Relaxed structures from a DFT study of a Si dangling bond (backed by three O) near the interface of SiO2 on Si(110) (model 2)

They can include metastable forms and reference structures, such as a clean host or a free molecule. Learned potentials proposed many of the starting structures, and made any amorphous part.

A periodic cell (H3O73Si153, charge -1), relaxed in r2SCAN:
229
Lattice="10.8886 0 0 0 11.5491 0 0.126 0.4346 30.8014" pbc="T T T"
Si 4.149 6.405 0.44
O 0.719 4.474 0.513
O 9.398 5.955 0.462
O 9.527 10.429 0.494
O 5.783 0.282 0.836
O 5.601 7.069 0.757
H 0.567 7.732 0.817
O 7.468 8.93 1.142
Si 1.335 0.14 1.684
Si 2.711 2.098 1.66
Si 8.173 2.284 1.732
Si 8.439 10.128 1.695
Si 6.79 4.122 1.768
Si 8.363 5.895 1.771
Si 6.771 7.589 1.773
Si 1.498 4.109 1.909
Si 2.627 9.733 1.909
Si 6.944 0.341 2.002
Si 1.32 7.825 2.105
Si 2.792 6.011 2.234
Si 4.113 2.112 3.637
Si 0.041 0.193 3.675
Si 9.577 2.142 3.666
Si 5.48 4.053 3.742
Si 4.169 9.81 3.713
Si 5.516 0.211 3.842
Si 0.083 4.03 3.791
Si 9.554 5.905 3.797
Si 5.575 7.904 3.806
Si 9.556 9.815 3.757
Si 10.831 7.856 3.922
Si 4.211 6.002 4.022
Si 1.416 0.194 5.614
Si 2.79 2.105 5.62
Si 8.227 2.112 5.632
Si 2.787 9.811 5.646
Si 1.435 4.025 5.718
Si 6.835 4.006 5.679
Si 8.178 5.932 5.693
Si 6.887 7.907 5.73
Si 8.209 9.845 5.692
Si 6.846 0.21 5.76
Si 2.764 5.962 5.837
Si 1.414 7.891 5.75
Si 0.067 0.185 7.561
Si 4.115 2.099 7.592
Si 9.58 2.103 7.572
Si 0.052 4.022 7.627
Si 5.483 4.014 7.62
Si 9.572 5.947 7.6
Si 0.038 7.883 7.639
Si 5.492 7.882 7.628
Si 4.121 9.807 7.602
Si 9.581 9.822 7.607
Si 5.481 0.182 7.658
Si 4.138 5.952 7.717
Si 1.403 0.177 9.503
Si 2.755 2.099 9.527
Si 8.213 2.093 9.501
Si 6.851 4.012 9.545
Si 8.205 5.935 9.521
Si 6.857 7.873 9.541
Si 2.753 9.795 9.524
Si 8.208 9.799 9.528
Si 6.852 0.175 9.563
Si 1.399 4.021 9.567
Si 2.755 5.941 9.61
Si 1.4 7.87 9.552
Si 10.918 0.166 11.421
Si 9.559 2.096 11.433
Si 5.476 7.857 11.447
Si 10.919 7.855 11.449
Si 4.12 9.789 11.45
Si 5.478 0.166 11.468
Si 4.118 2.091 11.463
Si 5.486 4.008 11.482
Si 10.93 4.008 11.496
Si 4.121 5.928 11.518
Si 9.554 5.932 11.45
Si 9.561 9.787 11.457
Si 8.185 2.103 13.345
Si 1.414 7.831 13.342
Si 1.402 11.703 13.329
Si 2.777 2.061 13.407
Si 1.405 3.983 13.44
Si 6.817 4.02 13.436
Si 2.764 5.903 13.444
Si 8.184 5.939 13.361
Si 6.807 7.862 13.376
Si 2.746 9.775 13.366
Si 8.168 9.784 13.364
Si 6.84 11.726 13.382
Si 10.938 7.857 15.229
Si 9.567 9.757 15.249
Si 10.912 11.7 15.223
Si 9.536 2.077 15.256
Si 9.568 5.906 15.26
Si 5.407 7.865 15.28
Si 4.092 9.837 15.303
Si 5.525 11.673 15.327
Si 4.124 2.059 15.365
Si 5.458 3.992 15.402
Si 10.918 3.983 15.366
Si 4.059 5.917 15.425
Si 8.141 5.815 17.118
Si 6.824 7.763 17.134
Si 1.454 8.057 17.097
Si 1.29 0.315 17.193
Si 8.173 1.962 17.17
Si 6.946 11.537 17.231
Si 2.721 2.161 17.281
Si 2.624 6.013 17.341
Si 8.364 9.564 17.257
Si 2.8 9.96 17.278
Si 6.759 3.896 17.394
Si 1.29 4.055 17.395
O 0.1 0.568 18.338
O 9.496 9.271 18.467
Si 9.815 1.623 18.805
Si 10.891 8.456 18.833
Si 9.391 5.785 19.073
Si 5.484 7.752 19.057
Si 5.591 11.784 19.122
O 10.592 6.91 19.241
Si 4.305 9.795 19.163
Si 3.989 1.952 19.267
Si 10.652 3.761 19.265
Si 3.94 5.971 19.291
Si 5.287 4.011 19.375
O 0.843 9.188 20.033
O 9.191 0.951 20.175
O 6.597 7.575 20.262
O 6.568 0.605 20.416
H 3.507 9.758 20.416
Si 7.949 6.748 20.635
O 7.786 2.993 20.919
O 1.515 11.623 20.876
Si 7.867 1.376 21.002
Si 2.634 1.245 21.151
O 8.929 7.909 21.217
Si 6.695 4.129 21.316
Si 0.969 10.161 21.328
Si 0.687 3.719 21.425
O 1.409 5.167 21.447
Si 2.851 5.894 21.427
O 1.794 2.546 21.625
O 7.447 5.549 21.625
O 10.352 10.126 21.946
O 2.57 7.28 22.193
Si 9.094 9.146 22.235
O 3.825 4.978 22.343
O 7.725 10.013 22.298
O 3.611 0.74 22.355
O 2.033 9.715 22.483
O 7.94 1.035 22.572
O 10.583 3.621 22.743
O 6.028 3.771 22.774
Si 2.807 8.504 23.208
Si 7.373 11.253 23.288
O 4.439 8.573 23.424
Si 4.929 4.725 23.489
O 9.312 8.426 23.647
O 5.787 11.336 23.567
Si 4.405 0.64 23.776
O 5.542 6.157 23.932
Si 10.954 3.416 24.312
O 1.68 3.531 24.412
Si 5.349 7.678 24.453
O 8.22 11.104 24.645
O 2.203 8.325 24.721
O 6.813 8.323 24.665
O 4.256 3.964 24.758
O 10.551 1.944 24.871
Si 8.405 8.041 24.913
O 3.478 11.392 24.891
O 2.57 5.87 25.164
O 8.644 6.485 25.194
Si 2.768 4.287 25.323
O 10.273 4.492 25.323
Si 2.849 7.311 25.825
O 4.464 7.606 25.844
O 9.021 8.998 26.07
Si 8.681 10.576 26.096
Si 9.674 5.728 26.17
Si 10.253 1.56 26.424
Si 3.348 11.464 26.512
O 10.868 6.712 26.617
O 9.927 11.514 26.565
O 8.927 2.366 26.845
O 2.506 3.914 26.871
O 3.169 1.446 26.977
O 2.027 10.653 27.015
O 6.448 1.478 27.074
O 7.4 10.597 27.056
O 6.803 3.952 27.203
O 4.757 10.948 27.152
O 0.627 2.04 27.339
O 6.622 6.679 27.282
H 5.684 6.893 27.272
O 2.316 7.327 27.351
O 8.866 5.409 27.538
Si 2.157 2.52 27.622
Si 7.522 2.56 27.609
Si 6.213 11.514 27.584
Si 7.277 5.346 27.882
Si 0.768 7.283 27.905
O 0.457 8.836 28.229
Si 1.347 10.175 28.427
O 7.897 2.497 29.201
O 2.49 2.756 29.192
O 0.396 6.372 29.196
O 0.406 11.214 29.223
O 6.457 11.58 29.168
O 2.61 10.008 29.381
O 6.963 5.168 29.467
O 9.766 4.216 29.824
O 4.018 0.829 29.925
O 5.128 3.151 29.948
O 10.24 1.694 30.195
Si 3.697 2.398 30.247
Si 9.086 2.814 30.286
O 4.521 5.526 30.34
O 3.47 7.886 30.314
Si 5.363 11.56 30.323
Si 10.569 5.505 30.381
Si 5.819 4.551 30.453
O 4.998 10.006 30.481
Si 3.476 9.48 30.609
Si 10.824 11.811 30.661

A periodic cell (H3O73Si153, charge +1), relaxed in HSE06:
229
Lattice="10.8886 0 0 0 11.5491 0 0.126 0.4346 30.8014" pbc="T T T"
O 0.723 4.483 0.505
O 9.394 5.948 0.49
Si 4.145 6.386 0.466
O 9.516 10.427 0.517
O 5.796 0.218 0.838
O 5.596 7.048 0.785
H 0.574 7.726 0.839
O 7.458 8.919 1.179
Si 1.336 0.108 1.706
Si 2.7 2.07 1.656
Si 8.439 10.111 1.717
Si 8.151 2.272 1.75
Si 6.786 4.118 1.79
Si 8.36 5.887 1.793
Si 6.765 7.574 1.795
Si 1.487 4.088 1.9
Si 2.632 9.706 1.949
Si 6.937 0.319 2.013
Si 1.322 7.801 2.128
Si 2.784 5.983 2.254
Si 4.101 2.094 3.636
Si 0.035 0.173 3.688
Si 9.567 2.119 3.674
Si 4.17 9.788 3.741
Si 5.503 0.197 3.849
Si 0.074 4.005 3.788
Si 5.47 4.032 3.755
Si 9.55 5.881 3.814
Si 5.564 7.878 3.824
Si 9.56 9.791 3.772
Si 10.826 7.831 3.938
Si 4.203 5.977 4.038
Si 1.409 0.177 5.621
Si 2.785 2.089 5.624
Si 8.225 2.094 5.642
Si 1.425 4.004 5.716
Si 6.827 3.982 5.688
Si 8.171 5.909 5.705
Si 6.885 7.884 5.738
Si 2.781 9.797 5.662
Si 8.203 9.827 5.696
Si 6.84 0.192 5.761
Si 2.756 5.942 5.845
Si 1.41 7.873 5.757
Si 0.064 0.174 7.569
Si 4.111 2.084 7.595
Si 9.58 2.088 7.577
Si 0.05 4.008 7.627
Si 5.477 3.998 7.626
Si 9.573 5.929 7.602
Si 0.033 7.871 7.643
Si 5.487 7.871 7.631
Si 4.122 9.795 7.608
Si 9.582 9.808 7.604
Si 5.478 0.173 7.66
Si 4.138 5.936 7.716
Si 1.402 0.168 9.509
Si 2.758 2.091 9.534
Si 8.216 2.087 9.506
Si 6.851 4.003 9.544
Si 8.21 5.928 9.521
Si 1.402 7.861 9.547
Si 6.86 7.864 9.535
Si 2.757 9.79 9.53
Si 8.214 9.794 9.525
Si 6.853 0.167 9.559
Si 1.401 4.013 9.563
Si 2.76 5.935 9.608
Si 10.923 0.168 11.426
Si 9.569 2.096 11.431
Si 9.565 5.927 11.446
Si 5.482 7.857 11.441
Si 10.924 7.854 11.445
Si 4.129 9.786 11.448
Si 9.57 9.784 11.447
Si 5.482 0.167 11.465
Si 4.128 2.089 11.465
Si 0.049 4.007 11.493
Si 5.493 4.008 11.483
Si 4.133 5.925 11.509
Si 8.198 2.111 13.341
Si 1.427 7.831 13.331
Si 8.177 9.79 13.347
Si 1.415 11.71 13.329
Si 2.794 2.066 13.415
Si 1.42 3.983 13.431
Si 6.826 4.022 13.435
Si 2.777 5.906 13.432
Si 8.197 5.94 13.359
Si 6.818 7.862 13.363
Si 2.758 9.781 13.364
Si 6.852 11.733 13.369
Si 9.551 2.088 15.248
Si 9.589 5.902 15.248
Si 10.946 7.863 15.208
Si 9.586 9.768 15.217
Si 10.924 11.713 15.22
Si 5.417 7.867 15.26
Si 4.114 9.848 15.29
Si 5.544 11.686 15.315
Si 4.141 2.063 15.379
Si 5.473 3.997 15.407
Si 10.941 3.984 15.358
Si 4.076 5.919 15.404
Si 8.17 5.801 17.112
Si 6.847 7.754 17.096
Si 1.47 8.067 17.065
Si 1.293 0.328 17.194
Si 8.2 1.98 17.17
Si 8.364 9.569 17.203
Si 6.974 11.549 17.203
Si 2.746 2.159 17.311
Si 2.632 6.019 17.305
Si 2.807 9.975 17.253
Si 6.77 3.896 17.4
Si 1.319 4.053 17.383
O 0.103 0.578 18.338
O 9.486 9.26 18.408
Si 9.84 1.654 18.812
Si 10.876 8.457 18.772
Si 5.501 7.757 19.004
Si 9.44 5.77 19.058
Si 4.32 9.799 19.122
Si 5.622 11.783 19.092
Si 3.965 5.979 19.233
O 10.619 6.916 19.206
Si 4.028 1.933 19.307
Si 10.743 3.76 19.29
Si 5.311 4.022 19.406
O 0.782 9.227 19.98
O 9.195 1.015 20.187
O 6.596 7.564 20.218
O 6.589 0.608 20.389
H 3.521 9.745 20.379
Si 7.973 6.772 20.568
O 1.467 11.648 20.867
Si 7.855 1.41 20.996
O 7.761 3.023 20.962
O 8.917 7.974 21.121
Si 2.688 1.139 21.21
Si 0.822 10.216 21.244
Si 6.729 4.206 21.358
Si 2.92 5.912 21.374
Si 0.829 3.686 21.456
O 1.487 5.18 21.472
O 7.521 5.61 21.608
O 1.948 2.502 21.715
O 10.214 10.219 21.852
O 2.808 7.313 22.211
Si 9.014 9.182 22.162
O 3.885 4.96 22.251
O 7.637 10.027 22.279
O 3.593 0.322 22.372
O 1.789 9.685 22.452
O 7.879 1.057 22.566
O 10.678 3.615 22.729
O 6.121 3.991 22.87
Si 2.615 8.553 23.175
Si 7.385 11.27 23.29
Si 4.928 4.896 23.466
O 4.243 9.176 23.461
O 9.24 8.444 23.566
Si 4.252 11.017 23.57
O 5.81 11.3 23.678
O 5.286 6.486 23.771
Si 10.98 3.486 24.319
O 1.7 3.639 24.454
Si 5.276 7.925 24.47
O 6.762 8.473 24.643
O 8.268 11.138 24.611
O 4.305 4.129 24.746
O 2.06 8.31 24.665
O 10.585 2.021 24.887
Si 8.377 8.116 24.87
O 3.441 11.219 24.931
O 2.607 5.938 25.231
O 8.556 6.565 25.191
O 10.224 4.583 25.252
Si 2.815 4.356 25.355
Si 2.766 7.401 25.832
O 4.334 7.903 25.775
O 9.045 9.049 26.004
Si 9.611 5.785 26.139
Si 8.714 10.628 26.074
Si 10.281 1.613 26.43
O 9.954 11.563 26.54
O 10.808 6.754 26.616
Si 3.349 11.42 26.553
O 3.157 1.425 26.886
O 8.95 2.397 26.86
O 2.6 3.915 26.883
O 7.421 10.608 27.012
O 6.48 1.469 27.097
O 2.042 10.625 27.092
O 4.783 10.949 27.15
O 6.797 3.927 27.223
O 0.658 2.085 27.336
O 6.436 6.599 27.274
O 2.242 7.418 27.348
O 8.799 5.449 27.494
Si 2.203 2.516 27.601
Si 7.545 2.556 27.631
Si 6.242 11.508 27.589
H 5.727 6.989 27.787
Si 7.228 5.332 27.887
Si 0.693 7.318 27.918
O 0.381 8.864 28.258
Si 1.304 10.175 28.486
O 7.918 2.48 29.216
O 2.545 2.716 29.166
O 0.352 6.384 29.193
O 0.37 11.245 29.236
O 6.484 11.519 29.168
O 6.945 5.178 29.474
O 2.524 9.98 29.48
O 9.748 4.224 29.841
O 4.056 0.808 29.91
O 5.146 3.14 29.991
O 10.256 1.714 30.271
Si 3.724 2.368 30.251
Si 9.087 2.817 30.315
O 3.47 7.864 30.335
Si 5.38 11.516 30.318
O 4.52 5.515 30.36
Si 10.556 5.508 30.394
Si 5.819 4.547 30.478
O 4.977 9.974 30.453
Si 3.465 9.452 30.648
Si 10.812 11.811 30.695

A periodic cell (H3O73Si153, net moment 1 μB), relaxed in HSE06:
229
Lattice="10.8886 0 0 0 11.5491 0 0.126 0.4346 30.8014" pbc="T T T"
O 0.721 4.474 0.53
O 9.395 5.929 0.483
Si 4.146 6.39 0.458
O 9.529 10.4 0.514
O 5.797 0.262 0.839
O 5.596 7.043 0.79
H 0.563 7.711 0.843
O 7.464 8.91 1.181
Si 1.325 0.113 1.698
Si 2.692 2.075 1.663
Si 8.164 2.27 1.742
Si 8.441 10.107 1.708
Si 6.782 4.105 1.779
Si 8.359 5.872 1.781
Si 6.769 7.566 1.791
Si 1.488 4.09 1.921
Si 2.615 9.711 1.933
Si 6.944 0.323 2.007
Si 1.317 7.801 2.126
Si 2.786 5.988 2.25
Si 4.102 2.092 3.634
Si 0.031 0.177 3.684
Si 9.566 2.124 3.673
Si 5.471 4.032 3.749
Si 4.162 9.788 3.725
Si 5.505 0.193 3.842
Si 0.07 4.011 3.8
Si 9.543 5.884 3.809
Si 5.563 7.88 3.82
Si 9.555 9.796 3.77
Si 10.821 7.833 3.936
Si 4.204 5.978 4.034
Si 1.406 0.18 5.616
Si 2.785 2.092 5.621
Si 8.22 2.099 5.639
Si 1.425 4.008 5.722
Si 6.823 3.987 5.685
Si 8.167 5.914 5.702
Si 6.879 7.89 5.737
Si 2.78 9.8 5.653
Si 8.201 9.831 5.697
Si 6.836 0.195 5.759
Si 2.756 5.947 5.843
Si 1.406 7.876 5.754
Si 0.061 0.18 7.566
Si 4.108 2.091 7.593
Si 9.576 2.095 7.574
Si 0.047 4.015 7.63
Si 5.473 4.006 7.623
Si 9.569 5.937 7.6
Si 0.032 7.877 7.643
Si 5.484 7.878 7.632
Si 4.117 9.802 7.604
Si 9.578 9.814 7.606
Si 5.475 0.179 7.659
Si 4.134 5.944 7.717
Si 1.397 0.176 9.506
Si 2.755 2.101 9.53
Si 8.213 2.096 9.504
Si 6.847 4.013 9.541
Si 8.207 5.939 9.52
Si 6.855 7.873 9.537
Si 2.754 9.8 9.528
Si 8.211 9.803 9.529
Si 6.848 0.175 9.559
Si 1.396 4.023 9.565
Si 2.757 5.945 9.61
Si 1.397 7.871 9.55
Si 10.916 0.179 11.423
Si 9.563 2.108 11.429
Si 9.559 5.941 11.447
Si 5.478 7.87 11.446
Si 4.123 9.797 11.449
Si 5.478 0.178 11.466
Si 4.124 2.101 11.459
Si 5.489 4.021 11.48
Si 10.933 4.02 11.496
Si 4.127 5.938 11.514
Si 10.921 7.866 11.451
Si 9.564 9.795 11.454
Si 8.193 2.124 13.34
Si 1.418 7.846 13.341
Si 1.408 11.723 13.324
Si 6.847 0.197 13.373
Si 2.787 2.082 13.404
Si 1.413 4.001 13.434
Si 6.822 4.038 13.43
Si 2.774 5.923 13.441
Si 8.192 5.958 13.361
Si 6.81 7.877 13.372
Si 2.751 9.794 13.364
Si 8.172 9.803 13.359
Si 9.548 2.101 15.244
Si 10.945 7.879 15.227
Si 9.579 9.78 15.234
Si 10.919 11.724 15.215
Si 9.579 5.923 15.255
Si 5.412 7.891 15.274
Si 4.102 9.865 15.292
Si 5.535 11.7 15.315
Si 4.135 2.084 15.36
Si 5.467 4.016 15.395
Si 10.932 4.005 15.361
Si 4.069 5.94 15.418
Si 8.142 5.832 17.107
Si 6.834 7.783 17.12
Si 1.465 8.085 17.089
Si 1.302 0.348 17.179
Si 8.183 1.987 17.154
Si 8.372 9.589 17.237
Si 6.957 11.562 17.21
Si 2.737 2.189 17.277
Si 2.632 6.038 17.331
Si 2.808 9.99 17.263
Si 6.762 3.911 17.383
Si 1.3 4.079 17.388
O 0.116 0.616 18.316
O 9.508 9.303 18.434
Si 9.825 1.658 18.791
Si 10.893 8.486 18.82
Si 5.491 7.768 19.038
Si 9.393 5.81 19.058
Si 4.315 9.815 19.139
Si 5.602 11.802 19.101
O 10.587 6.939 19.199
Si 3.995 1.961 19.267
Si 10.658 3.794 19.255
Si 3.953 5.986 19.274
Si 5.292 4.021 19.364
O 0.839 9.211 20.021
O 9.199 0.983 20.152
O 6.602 7.587 20.235
O 6.588 0.611 20.381
H 3.514 9.778 20.387
Si 7.95 6.765 20.621
O 7.781 3.001 20.899
O 1.524 11.62 20.886
Si 7.874 1.386 20.983
Si 2.63 1.25 21.16
O 8.927 7.927 21.194
Si 6.7 4.14 21.305
Si 0.973 10.16 21.335
Si 0.691 3.738 21.419
O 1.434 5.172 21.409
Si 2.868 5.902 21.412
O 1.78 2.552 21.595
O 7.448 5.561 21.597
O 10.362 10.113 21.957
O 2.581 7.279 22.181
Si 9.093 9.145 22.233
O 3.852 4.988 22.31
O 7.733 10.021 22.293
O 3.602 0.77 22.37
O 7.94 1.038 22.547
O 2.042 9.701 22.475
O 10.592 3.654 22.736
O 6.039 3.785 22.76
Si 2.808 8.492 23.209
Si 7.368 11.264 23.272
O 4.435 8.562 23.433
Si 4.934 4.729 23.476
O 5.781 11.349 23.534
O 9.289 8.397 23.63
Si 4.402 0.64 23.784
O 5.537 6.154 23.938
Si 10.946 3.441 24.308
O 1.67 3.542 24.412
Si 5.342 7.672 24.463
O 8.196 11.121 24.638
O 4.25 3.954 24.725
O 2.199 8.303 24.715
O 6.802 8.319 24.673
O 10.538 1.971 24.86
Si 8.394 8.043 24.91
O 3.486 11.378 24.895
O 2.58 5.859 25.174
O 8.628 6.494 25.217
Si 2.773 4.277 25.315
O 10.261 4.511 25.317
Si 2.844 7.3 25.828
O 4.457 7.598 25.852
O 9.025 9.015 26.041
Si 8.681 10.589 26.078
Si 9.657 5.73 26.182
Si 10.254 1.571 26.408
Si 3.357 11.442 26.515
O 9.93 11.526 26.533
O 10.849 6.707 26.642
O 8.931 2.367 26.853
O 2.532 3.888 26.86
O 3.169 1.419 26.983
O 2.046 10.627 27.038
O 6.457 1.466 27.093
O 7.42 10.6 27.061
O 4.771 10.936 27.147
O 6.796 3.935 27.225
O 0.632 2.038 27.322
O 6.602 6.664 27.315
H 5.664 6.863 27.269
O 2.303 7.313 27.35
O 8.85 5.396 27.547
Si 2.164 2.502 27.612
Si 7.529 2.55 27.618
Si 6.221 11.5 27.587
Si 7.266 5.331 27.896
Si 0.763 7.271 27.918
O 0.464 8.822 28.253
Si 1.351 10.16 28.443
O 7.909 2.479 29.209
O 2.495 2.737 29.184
O 0.391 6.363 29.213
O 0.402 11.197 29.234
O 6.446 11.548 29.172
O 2.597 9.999 29.42
O 6.955 5.147 29.483
O 9.774 4.196 29.851
O 4.018 0.815 29.951
O 5.116 3.14 29.982
O 10.237 1.671 30.237
Si 3.688 2.382 30.249
Si 9.089 2.796 30.295
O 3.467 7.876 30.345
Si 5.361 11.543 30.332
O 4.516 5.514 30.363
Si 10.57 5.492 30.393
Si 5.811 4.538 30.464
O 4.989 9.997 30.518
Si 3.472 9.467 30.633
Si 10.818 11.783 30.671

A periodic cell (H3O73Si153, charge -1), relaxed in HSE06:
229
Lattice="10.8886 0 0 0 11.5491 0 0.126 0.4346 30.8014" pbc="T T T"
O 0.719 4.47 0.542
O 9.401 5.928 0.487
Si 4.148 6.393 0.453
O 9.539 10.392 0.521
O 5.823 0.252 0.822
O 5.596 7.044 0.796
H 0.568 7.713 0.85
O 7.468 8.91 1.188
Si 1.329 0.108 1.695
Si 2.698 2.069 1.654
Si 8.164 2.275 1.742
Si 8.448 10.106 1.71
Si 6.779 4.106 1.779
Si 8.361 5.869 1.78
Si 6.772 7.565 1.792
Si 1.494 4.083 1.923
Si 2.621 9.709 1.945
Si 6.952 0.322 2
Si 1.323 7.799 2.132
Si 2.79 5.984 2.249
Si 4.103 2.091 3.629
Si 0.035 0.177 3.68
Si 9.567 2.123 3.672
Si 4.167 9.787 3.731
Si 5.51 0.193 3.835
Si 0.074 4.008 3.802
Si 5.473 4.031 3.75
Si 9.545 5.881 3.809
Si 5.566 7.878 3.822
Si 9.561 9.794 3.772
Si 10.824 7.83 3.938
Si 4.206 5.977 4.035
Si 1.408 0.18 5.614
Si 2.789 2.09 5.618
Si 8.224 2.098 5.639
Si 1.428 4.006 5.723
Si 6.824 3.985 5.685
Si 8.17 5.912 5.702
Si 6.882 7.888 5.738
Si 2.784 9.8 5.656
Si 8.204 9.83 5.696
Si 6.838 0.195 5.754
Si 2.759 5.946 5.843
Si 1.41 7.875 5.756
Si 0.064 0.179 7.564
Si 4.109 2.089 7.591
Si 9.578 2.094 7.575
Si 0.05 4.014 7.631
Si 5.476 4.004 7.624
Si 9.572 5.935 7.6
Si 0.034 7.877 7.643
Si 5.486 7.877 7.632
Si 4.118 9.801 7.607
Si 9.58 9.814 7.606
Si 5.478 0.178 7.656
Si 4.136 5.943 7.718
Si 1.398 0.176 9.506
Si 2.757 2.1 9.529
Si 8.215 2.096 9.505
Si 6.848 4.012 9.542
Si 8.209 5.938 9.52
Si 6.856 7.872 9.538
Si 2.757 9.799 9.53
Si 8.213 9.802 9.529
Si 6.85 0.174 9.557
Si 1.398 4.022 9.567
Si 2.76 5.944 9.612
Si 1.399 7.87 9.551
Si 10.918 0.178 11.422
Si 9.564 2.108 11.431
Si 9.56 5.94 11.447
Si 5.48 7.869 11.447
Si 5.481 0.178 11.465
Si 4.125 2.101 11.459
Si 0.047 4.02 11.497
Si 5.491 4.021 11.482
Si 4.128 5.937 11.518
Si 10.922 7.865 11.452
Si 4.124 9.797 11.451
Si 9.565 9.794 11.453
Si 8.196 2.125 13.343
Si 1.419 7.845 13.342
Si 1.409 11.723 13.323
Si 6.849 0.197 13.371
Si 2.788 2.082 13.404
Si 1.412 4 13.437
Si 6.823 4.038 13.434
Si 2.775 5.922 13.446
Si 8.194 5.957 13.362
Si 6.811 7.877 13.373
Si 2.752 9.794 13.366
Si 8.175 9.803 13.358
Si 10.947 7.878 15.229
Si 9.583 9.782 15.232
Si 10.923 11.726 15.215
Si 9.548 2.101 15.25
Si 9.58 5.922 15.255
Si 5.41 7.889 15.273
Si 4.103 9.866 15.294
Si 5.535 11.701 15.311
Si 4.133 2.083 15.361
Si 5.466 4.014 15.399
Si 10.934 4.005 15.366
Si 4.068 5.939 15.425
Si 8.139 5.825 17.103
Si 6.833 7.78 17.116
Si 1.47 8.089 17.09
Si 1.309 0.353 17.179
Si 8.181 1.986 17.159
Si 8.365 9.59 17.229
Si 6.948 11.562 17.208
Si 2.747 2.193 17.287
Si 2.635 6.04 17.343
Si 2.815 9.991 17.268
Si 6.757 3.908 17.39
Si 1.303 4.078 17.394
O 0.107 0.615 18.295
O 9.501 9.299 18.419
Si 9.828 1.659 18.797
Si 10.888 8.489 18.817
Si 9.4 5.804 19.049
Si 5.492 7.767 19.037
Si 4.318 9.817 19.147
Si 5.588 11.813 19.098
O 10.595 6.933 19.164
Si 3.977 1.963 19.293
Si 10.667 3.79 19.266
Si 3.961 5.984 19.288
Si 5.294 4.014 19.377
O 0.823 9.215 20.013
O 9.206 0.985 20.151
O 6.615 7.584 20.22
O 6.604 0.621 20.342
H 3.502 9.769 20.382
Si 7.967 6.772 20.61
O 7.791 2.999 20.898
O 1.487 11.628 20.859
Si 7.876 1.38 20.99
Si 2.637 1.211 21.213
O 8.946 7.933 21.17
Si 6.719 4.143 21.315
Si 0.954 10.173 21.329
Si 0.713 3.731 21.432
O 1.449 5.17 21.393
Si 2.879 5.908 21.435
O 1.782 2.537 21.602
O 7.481 5.562 21.578
O 10.344 10.12 21.948
O 2.591 7.284 22.199
Si 9.076 9.153 22.225
O 3.614 0.68 22.341
O 3.856 4.98 22.321
O 7.713 10.009 22.263
O 7.928 1.014 22.538
O 2.014 9.694 22.458
O 10.608 3.677 22.744
O 6.067 3.82 22.77
Si 2.811 8.525 23.212
Si 7.303 11.245 23.261
O 4.434 8.58 23.423
Si 4.956 4.754 23.484
O 5.748 11.3 23.526
O 9.269 8.383 23.612
Si 4.445 0.843 23.87
O 5.574 6.199 23.871
Si 10.965 3.461 24.317
O 1.687 3.556 24.416
Si 5.343 7.694 24.44
O 8.222 11.096 24.586
O 2.201 8.318 24.716
O 6.798 8.335 24.699
O 4.284 4.096 24.793
O 10.538 1.997 24.864
Si 8.39 8.057 24.909
O 3.472 11.297 24.874
O 2.486 5.869 25.219
O 8.622 6.508 25.232
Si 2.778 4.297 25.334
O 10.273 4.532 25.326
Si 2.831 7.309 25.826
O 4.456 7.553 25.83
O 9.035 9.028 26.034
Si 8.674 10.603 26.039
Si 9.657 5.745 26.19
Si 10.242 1.584 26.405
Si 3.345 11.406 26.459
O 9.916 11.542 26.52
O 10.839 6.726 26.664
O 8.913 2.376 26.851
O 2.54 3.867 26.871
O 3.129 1.367 27.003
O 7.406 10.622 27.013
O 6.428 1.478 27.129
H 5.657 6.833 27.134
O 2.042 10.587 27.05
O 6.787 3.945 27.24
O 4.746 10.923 27.175
O 0.607 2.055 27.337
O 6.579 6.678 27.363
O 2.303 7.352 27.359
Si 2.158 2.477 27.603
Si 7.513 2.552 27.618
O 8.846 5.407 27.556
Si 6.198 11.493 27.565
Si 7.26 5.34 27.9
Si 0.767 7.285 27.929
O 0.452 8.822 28.306
Si 1.345 10.164 28.447
O 7.91 2.48 29.214
O 2.491 2.723 29.185
O 0.409 6.358 29.223
O 0.386 11.214 29.223
O 6.459 11.509 29.157
O 6.97 5.146 29.497
O 2.559 10.023 29.474
O 9.779 4.197 29.855
O 4.035 0.81 29.955
O 5.117 3.142 29.985
Si 3.691 2.373 30.232
O 10.236 1.678 30.272
Si 9.086 2.8 30.292
Si 5.379 11.531 30.314
O 4.519 5.517 30.362
Si 10.577 5.492 30.392
O 3.464 7.881 30.351
Si 5.813 4.54 30.458
O 4.988 9.992 30.533
Si 3.469 9.472 30.643
Si 10.82 11.781 30.665
